Relaxed crystal structures

Li6Mo2Te3Se4 (P312), relaxed in r2SCAN+rVV10:
{"group": "P312", "cell": {"a": 7.066, "c": 14.601}, "sites": [["Mo", "1c", "1/3", "2/3", 0], ["Mo", "3j", 0.8396, 0.1604, 0], ["Se", "2g", 0, 0, 0.1117], ["Te", "6l", 0.5023, 0.0022, 0.1221], ["Se", "6l", 0.3318, 0, 0.3789], ["Li", "6l", 0.3316, 0, 0.5571], ["Li", "2g", 0, 0, 0.3188], ["Li", "2h", "1/3", "2/3", 0.3286], ["Li", "2i", "2/3", "1/3", 0.3281]]}

Li6Mo2Te3Se4 (C2), relaxed in r2SCAN+rVV10:
{"group": "C2", "cell": {"a": 7.067, "b": 12.24, "c": 14.689, "beta": 99.27}, "sites": [["Mo", "2a", 0, 0.3333, 0], ["Mo", "2a", 0, 0.8396, 0], ["Mo", "4c", 0.7595, 0.0801, 0], ["Se", "4c", 0.0375, 0, 0.1119], ["Te", "4c", 0.2919, 0.2499, 0.1231], ["Te", "4c", 0.2907, 0.7496, 0.1231], ["Te", "4c", 0.041, 0.5004, 0.1231], ["Se", "4c", 0.1254, -0.0002, 0.3771], ["Se", "4c", 0.126, 0.3332, 0.3784], ["Se", "4c", 0.1261, 0.6664, 0.3786], ["Li", "4c", 0.1853, -0.0002, 0.5573], ["Li", "4c", 0.1862, 0.3334, 0.5576], ["Li", "4c", 0.1862, 0.6662, 0.5576], ["Li", "4c", -0.0571, 0.4998, 0.3249], ["Li", "4c", -0.0593, 0.1673, 0.3249], ["Li", "4c", -0.0594, 0.8323, 0.3249]]}

Li6W2Te3Se4 (C2), relaxed in r2SCAN+rVV10:
{"group": "C2", "cell": {"a": 7.06, "b": 12.228, "c": 14.745, "beta": 99.22}, "sites": [["W", "2a", 0, 0.3333, 0], ["W", "2a", 0, 0.8404, 0], ["W", "4c", 0.7607, 0.0797, 0], ["Se", "4c", 0.0376, 0, 0.1123], ["Te", "4c", 0.2921, 0.2498, 0.1227], ["Te", "4c", 0.2903, 0.7496, 0.1227], ["Te", "4c", 0.0408, 0.5006, 0.1227], ["Se", "4c", 0.1255, -0.0003, 0.3774], ["Se", "4c", 0.1262, 0.3332, 0.3789], ["Se", "4c", 0.1263, 0.6664, 0.3791], ["Li", "4c", 0.1852, -0.0003, 0.5569], ["Li", "4c", 0.1861, 0.3334, 0.5573], ["Li", "4c", 0.1861, 0.6662, 0.5573], ["Li", "4c", -0.0566, 0.4997, 0.3259], ["Li", "4c", -0.059, 0.1673, 0.3259], ["Li", "4c", -0.0592, 0.8322, 0.3258]]}

NaLi5Mo2Te3Se4 (P312), relaxed in r2SCAN+rVV10:
{"group": "P312", "cell": {"a": 7.12, "c": 14.909}, "sites": [["Mo", "1c", "1/3", "2/3", 0], ["Mo", "3j", 0.841, 0.159, 0], ["Se", "2g", 0, 0, 0.1097], ["Te", "6l", 0.5024, 0.0032, 0.1185], ["Se", "6l", 0.3322, 0.0078, 0.3824], ["Li", "6l", 0.3319, -0.0061, 0.5566], ["Li", "2g", 0, 0, 0.3298], ["Na", "2h", "1/3", "2/3", 0.2957], ["Li", "2i", "2/3", "1/3", 0.3372]]}

Li5AgMo2Te3Se4 (P312), relaxed in r2SCAN+rVV10:
{"group": "P312", "cell": {"a": 7.09, "c": 14.501}, "sites": [["Mo", "1c", "1/3", "2/3", 0], ["Mo", "3j", 0.8398, 0.1602, 0], ["Se", "2g", 0, 0, 0.1124], ["Te", "6l", 0.5026, 0.0025, 0.1226], ["Se", "6l", 0.3395, 0, 0.3798], ["Li", "6l", 0.3239, 0, 0.5591], ["Ag", "2g", 0, 0, 0.2994], ["Li", "2h", "1/3", "2/3", 0.326], ["Li", "2i", "2/3", "1/3", 0.3255]]}

Li2Mg3Al2Te2Se5 (P-3m1), relaxed in r2SCAN:
{"group": "P-3m1", "cell": {"a": 4.049, "c": 23.79}, "sites": [["Mg", "1a", 0, 0, 0], ["Se", "2d", "1/3", "2/3", 0.0582], ["Al", "2d", "1/3", "2/3", 0.1549], ["Te", "2c", 0, 0, 0.2074], ["Li", "2c", 0, 0, 0.3374], ["Se", "2d", "2/3", "1/3", 0.3698], ["Mg", "2d", "1/3", "2/3", 0.4349], ["Se", "1b", 0, 0, 0.5]]}

Li2Mg3Al2Te2Se5 (P-3m1), relaxed in r2SCAN+rVV10:
{"group": "P-3m1", "cell": {"a": 4.034, "c": 23.531}, "sites": [["Mg", "1a", 0, 0, 0], ["Se", "2d", "1/3", "2/3", 0.0587], ["Al", "2d", "1/3", "2/3", 0.1563], ["Te", "2c", 0, 0, 0.2095], ["Li", "2c", 0, 0, 0.3362], ["Se", "2d", "2/3", "1/3", 0.3688], ["Mg", "2d", "1/3", "2/3", 0.4344], ["Se", "1b", 0, 0, 0.5]]}

LiMg2AlTeSe3 (R-3m), relaxed in r2SCAN+rVV10:
{"group": "R-3m", "cell": {"a": 4.009, "c": 80.122}, "sites": [["Se", "3a", 0, 0, 0], ["Mg", "6c", 0, 0, 0.3529], ["Se", "6c", 0, 0, 0.2968], ["Al", "6c", 0, 0, 0.2681], ["Te", "6c", 0, 0, 0.4143], ["Li", "6c", 0, 0, 0.4516], ["Se", "6c", 0, 0, 0.128], ["Mg", "6c", 0, 0, 0.186], ["Se", "3b", 0, 0, 0.5]]}

LiMg2AlTeSe2S (R-3m), relaxed in r2SCAN:
{"group": "R-3m", "cell": {"a": 3.989, "c": 79.874}, "sites": [["Se", "3a", 0, 0, 0], ["Mg", "6c", 0, 0, 0.3531], ["S", "6c", 0, 0, 0.2978], ["Al", "6c", 0, 0, 0.2706], ["Te", "6c", 0, 0, 0.4121], ["Li", "6c", 0, 0, 0.4509], ["Se", "6c", 0, 0, 0.1276], ["Mg", "6c", 0, 0, 0.1862], ["Se", "3b", 0, 0, 0.5]]}

LiMg3AlTeSe4 (R-3m), relaxed in r2SCAN+rVV10:
{"group": "R-3m", "cell": {"a": 3.976, "c": 99.138}, "sites": [["Mg", "3a", 0, 0, 0], ["Se", "6c", 0, 0, 0.3489], ["Mg", "6c", 0, 0, 0.3019], ["Se", "6c", 0, 0, 0.0454], ["Al", "6c", 0, 0, 0.0685], ["Te", "6c", 0, 0, 0.2519], ["Li", "6c", 0, 0, 0.2217], ["Se", "6c", 0, 0, 0.453], ["Mg", "6c", 0, 0, 0.1354], ["Se", "6c", 0, 0, 0.1823], ["Mg", "3b", 0, 0, 0.5]]}

LiMg2AlTeSe3 (Pmn21), relaxed in r2SCAN+rVV10:
{"group": "Pmn2_1", "cell": {"a": 8.557, "b": 7.095, "c": 6.905}, "sites": [["Mg", "4b", 0.264, 0.3355, 0], ["Li", "2a", 0, 0.8124, -0.0025], ["Al", "2a", 0, 0.1676, 0.4732], ["Se", "4b", 0.2348, 0.324, 0.3718], ["Te", "2a", 0, 0.1703, 0.8504], ["Se", "2a", 0, 0.846, 0.3665]]}

LiMg2AlTeSe3 (P-3m1), relaxed in r2SCAN+rVV10:
{"group": "P-3m1", "cell": {"a": 4.012, "c": 26.275}, "sites": [["Li", "2d", "2/3", "1/3", 0.032], ["Se", "2d", "1/3", "2/3", 0.0671], ["Mg", "2c", 0, 0, 0.125], ["Se", "2d", "2/3", "1/3", 0.1839], ["Mg", "2d", "1/3", "2/3", 0.2436], ["Se", "2c", 0, 0, 0.2954], ["Al", "2c", 0, 0, 0.3828], ["Te", "2d", "1/3", "2/3", 0.4312]]}
